Relaxed structures from a DFT study of interstitial H in amorphous In-Ga-Zn oxide (In:Ga:Zn = 2:3:1)

They can include metastable forms and reference structures, such as a clean host or a free molecule. Learned potentials proposed many of the starting structures, and made any amorphous part.

A periodic cell (Ga36HIn24O102Zn12, charge -1), relaxed in HSE06:
175
Lattice="13.1329 0 0 0 13.1329 0 0 0 13.1329" pbc="T T T"
In 2.434 3.437 0.028
O 12.488 8.923 0.234
O 9.497 3.677 0.318
Ga 5.022 9.258 0.307
O 3.917 2.031 0.368
Ga 9.955 1.863 0.458
Ga 3.988 12.317 0.489
O 0.529 0.192 0.605
In 7.534 7.111 0.554
In 7.416 3.611 0.716
O 10.275 11.539 0.692
Ga 12.787 1.742 0.829
O 11.659 5.411 0.769
In 8.206 10.231 0.841
Ga 7.106 13.091 0.909
O 3.681 5.135 1.032
O 8.256 1.383 1.19
Zn 2.717 6.787 1.16
In 12.483 7.252 1.328
O 6.54 8.809 1.271
O 1.972 10.697 1.277
O 4.768 10.892 1.317
O 0.745 3.107 1.355
O 11.181 1.009 1.631
O 3.826 8.385 1.629
Ga 10.085 4.798 1.734
O 9.068 6.405 1.811
O 3.39 0.006 2.035
Ga 4.468 1.661 2.086
O 5.885 3.115 2.056
O 7.447 11.694 2.118
O 1.007 6.229 2.175
O 6.159 6.245 2.158
Ga 11.003 12.316 2.215
In 1.341 12.498 2.319
O 5.964 0.591 2.454
O 9.085 9.57 2.548
Ga 2.91 9.741 2.513
Zn 13.116 4.462 2.572
O 12.549 11.366 2.62
O 8.385 3.927 2.698
In 4.631 4.67 2.869
Zn 5.351 7.867 2.881
O 11.216 4.272 3.106
O 11.6 7.582 3.131
Zn 9.738 7.904 3.126
O 3.529 2.801 3.187
In 5.391 11.795 3.168
O 1.429 8.823 3.297
In 7.444 2.002 3.397
In 7.633 5.677 3.589
O 9.816 12.207 3.647
Ga 1.744 7.023 3.7
Ga 8.413 10.817 3.721
O 1.068 0.843 3.841
O 3.459 6.345 3.76
Ga 0.143 10.128 3.872
O 3.969 10.308 3.868
Ga 1.984 2.405 4.095
O 1.006 3.933 4.17
O 1.523 11.378 4.255
O 5.884 4.942 4.511
O 6.681 10.786 4.466
O 8.589 7.222 4.578
Ga 9.279 0.627 4.734
O 5.566 7.985 4.777
O 4.392 12.74 4.813
In 10.579 3.861 5.016
Zn 12.114 7.388 4.982
O 10.726 1.846 5.132
O 6.195 2.377 5.152
O 0.784 6.633 5.165
O 12.229 9.438 5.192
O 9.164 10.048 5.251
Ga 3.209 11.378 5.288
O 12.22 12.411 5.378
Ga 0.84 12.951 5.433
O 8.557 4.497 5.479
Ga 5.716 9.64 5.537
In 10.834 11.012 5.634
Ga 1.302 4.94 5.676
In 4.595 6.269 5.669
In 4.555 1.365 5.788
O 2.655 2.09 5.797
O 11.264 5.728 5.854
Ga 6.817 3.893 6.038
Zn 9.354 6.203 6.099
Zn 8.303 8.622 6.108
O 9.782 12.831 6.302
O 2.986 4.962 6.388
Ga 11.382 0.71 6.474
O 4.22 10.275 6.45
O 2.162 12.248 6.596
O 0.126 0.987 6.775
O 0.365 4.013 6.963
O 5.963 5.246 6.963
O 6.756 9.289 7.051
Zn 1.409 2.429 7.206
O 3.711 7.341 7.246
O 9.385 7.64 7.322
O 7.546 2.712 7.525
O 10.569 3.589 7.505
Ga 3.671 9.072 7.684
O 4.836 1.215 7.83
H 10.994 2.714 7.799
In 12.1 5.227 7.797
O 0.621 6.56 8.009
O 1.916 9.424 8.08
Zn 1.385 11.269 8.099
O 11.306 1.318 8.338
In 2.661 5.792 8.291
Ga 8.93 3.56 8.397
O 12.665 11.714 8.433
Ga 12.957 0.41 8.69
Ga 6.285 1.946 8.698
O 8.35 5.223 8.755
In 6.303 5.632 8.919
Ga 9.077 6.911 8.949
Ga 0.899 8.149 8.858
Ga 6.608 9.108 8.856
O 1.442 1.516 8.962
O 10.904 6.123 9.133
In 3.457 0.455 9.205
O 4.769 9.118 9.188
O 5.858 3.607 9.437
O 2.487 3.972 9.393
O 7.231 7.466 9.38
O 4.402 5.919 9.721
O 12.583 8.846 9.703
O 4.752 12.008 9.844
O 2.12 12.102 9.765
O 7.054 0.75 9.937
O 9.277 2.814 10.044
O 7.568 10.248 9.992
Ga 4.181 3.828 10.149
O 2.037 7.124 10.053
Zn 12.18 10.834 10.086
Ga 1.171 2.937 10.227
O 12.53 3.568 10.18
Ga 11.52 7.452 10.229
O 9.786 8.017 10.29
O 12.508 0.385 10.542
O 4.209 1.871 10.527
In 11.156 1.931 10.468
In 3.958 7.902 10.675
Ga 3.494 11.055 10.824
Ga 8.077 1.806 11.015
Ga 8.962 9.475 10.958
In 6.401 11.775 11.001
O 2.601 9.498 11.126
O 10.37 10.709 11.117
O 12.451 6.506 11.463
Ga 1.163 6.508 11.552
In 1.047 13.028 11.705
O 1.514 2.038 11.774
O 5.089 10.2 11.848
O 0.016 11.099 11.813
O 9.586 1.02 11.866
O 4.2 4.161 11.925
O 1.235 4.755 12.041
Ga 5.085 1.768 12.117
Zn 9.683 12.258 12.057
O 6.81 2.478 12.158
In 12.261 4.466 12.159
O 2.926 12.22 12.194
O 4.838 7.379 12.449
O 11.682 2.476 12.63
O 8.515 8.742 12.59
O 7.805 11.888 12.551
In 1.25 9.654 12.723
O 5.565 0.037 12.826
O 6.818 5.369 12.799
Ga 4.976 5.551 12.815
O 1.679 7.574 12.911
Zn 11.576 10.483 12.909

A periodic cell (Ga36In24O102Zn12), relaxed in r2SCAN:
174
Lattice="13.1329 0 0 0 13.1329 0 0 0 13.1329" pbc="T T T"
O 12.543 8.851 0.191
O 3.825 1.961 0.315
O 9.512 3.692 0.318
Ga 5.04 9.285 0.323
Ga 9.928 1.865 0.494
Ga 3.962 12.263 0.47
O 0.501 0.144 0.561
In 7.415 3.703 0.588
In 7.534 7.151 0.58
O 10.265 11.455 0.594
Ga 12.82 1.731 0.783
O 11.652 5.455 0.762
Ga 7.092 13.096 0.881
O 3.655 5.152 0.971
In 8.242 10.265 0.965
Zn 2.717 6.814 1.174
O 2.091 10.693 1.202
O 8.231 1.415 1.291
O 6.556 8.845 1.331
O 4.896 10.94 1.287
O 0.771 3.087 1.35
In 12.441 7.294 1.443
O 11.204 0.975 1.573
O 3.826 8.41 1.635
Ga 10.095 4.84 1.719
O 5.779 3.183 1.832
O 9.081 6.444 1.892
Ga 4.358 1.601 2.032
Ga 11.048 12.236 2.048
O 3.339 13.109 2.005
O 7.471 11.779 2.148
O 1.004 6.237 2.153
O 6.162 6.27 2.163
In 1.316 12.439 2.273
O 5.916 0.637 2.466
Zn 13.124 4.462 2.535
O 12.554 11.229 2.456
Ga 2.853 9.728 2.57
O 8.318 3.956 2.673
O 9.188 9.669 2.706
In 4.602 4.7 2.805
Zn 5.331 7.906 2.894
O 11.218 4.307 3.088
In 7.192 2.228 3.151
Zn 9.78 7.949 3.235
In 5.524 11.732 3.187
O 3.589 2.736 3.267
O 11.653 7.71 3.281
O 1.369 8.826 3.317
O 9.799 12.401 3.452
In 7.629 5.773 3.645
O 3.445 6.341 3.729
Ga 1.715 7.029 3.708
O 0.955 0.843 3.782
O 4.045 10.268 3.841
Ga 1.947 2.371 4.046
Ga 0.034 10.206 3.98
Ga 8.657 10.886 3.972
O 1.023 3.927 4.118
O 1.584 11.343 4.148
O 5.883 4.831 4.458
O 6.851 10.726 4.532
O 8.607 7.339 4.678
Ga 10.739 0.079 4.767
O 5.585 7.923 4.789
O 4.448 12.694 4.797
O 10.894 1.887 5.03
In 10.579 3.942 5.009
O 12.281 12.101 4.951
O 6.393 2.235 5.077
O 0.789 6.591 5.18
Zn 12.144 7.421 5.169
Ga 3.224 11.352 5.244
O 8.536 4.574 5.399
Ga 0.754 12.982 5.389
O 12.421 9.409 5.484
O 9.537 10.335 5.531
In 4.574 6.184 5.634
Ga 5.801 9.575 5.56
In 4.569 1.383 5.677
Ga 1.266 4.889 5.675
O 2.576 1.923 5.75
O 11.254 5.763 5.941
Ga 6.878 3.834 6.006
Zn 9.337 6.26 6.195
Zn 8.551 8.846 6.194
O 2.965 4.863 6.357
O 4.255 10.245 6.426
In 11.292 10.97 6.495
O 2.06 12.204 6.52
O 10.27 12.925 6.518
O 13.002 0.882 6.779
Ga 11.086 1.509 6.909
O 0.298 3.867 6.874
O 5.875 5.082 6.933
Zn 1.323 2.283 7.145
O 6.867 9.275 7.062
O 3.729 7.269 7.223
O 10.544 3.377 7.257
O 9.535 7.748 7.395
O 7.585 2.661 7.472
Ga 3.686 9.013 7.638
O 4.837 1.254 7.745
In 12.066 5.016 7.876
O 0.592 6.406 7.992
O 1.904 9.34 7.98
Zn 1.409 11.182 8.046
Ga 9.014 3.506 8.32
In 2.686 5.715 8.273
O 12.544 11.502 8.276
O 8.405 5.226 8.406
Ga 6.311 1.914 8.647
Ga 12.855 0.263 8.688
O 11.205 1.147 8.676
Ga 0.888 8.046 8.752
O 1.369 1.43 8.905
In 6.34 5.569 8.853
Ga 9.102 6.882 8.942
Ga 6.64 9.056 8.861
In 3.456 0.44 9.132
O 4.794 9.07 9.143
O 10.868 5.996 9.188
O 2.525 3.89 9.362
O 7.26 7.39 9.37
O 5.95 3.562 9.46
O 12.554 8.779 9.564
O 4.438 5.848 9.717
O 2.1 12.051 9.66
O 4.767 11.995 9.78
O 7.09 0.719 9.887
O 9.287 2.887 10.042
O 2.064 7.088 9.971
O 7.572 10.184 10.031
O 12.545 3.583 10.104
Ga 4.234 3.798 10.12
Zn 12.192 10.715 10.093
Ga 1.17 2.888 10.158
Ga 11.521 7.395 10.188
O 9.782 7.937 10.358
O 4.221 1.839 10.482
O 12.512 0.208 10.561
In 11.196 1.919 10.576
In 3.965 7.892 10.668
Ga 3.517 11.025 10.751
Ga 8.089 1.818 10.952
Ga 8.971 9.426 11.005
O 2.583 9.49 11.002
In 6.404 11.775 10.999
O 10.384 10.672 11.071
O 12.499 6.523 11.434
Ga 1.209 6.506 11.502
O 1.464 2.016 11.733
In 1.072 12.975 11.677
O 5.07 10.183 11.824
O 0.043 11.005 11.773
O 9.57 1.028 11.901
O 4.285 4.087 11.919
O 1.249 4.753 11.999
Zn 9.681 12.238 11.978
Ga 5.071 1.776 12.101
O 6.83 2.438 12.14
In 12.268 4.512 12.125
O 2.962 12.211 12.115
O 4.896 7.401 12.438
O 11.698 2.516 12.621
O 7.818 11.903 12.551
O 6.837 5.444 12.725
O 8.582 8.774 12.689
In 1.316 9.608 12.692
O 5.554 0.048 12.815
Ga 4.974 5.567 12.761
O 1.859 7.568 12.799
Zn 11.597 10.388 12.859
In 2.429 3.44 13.101
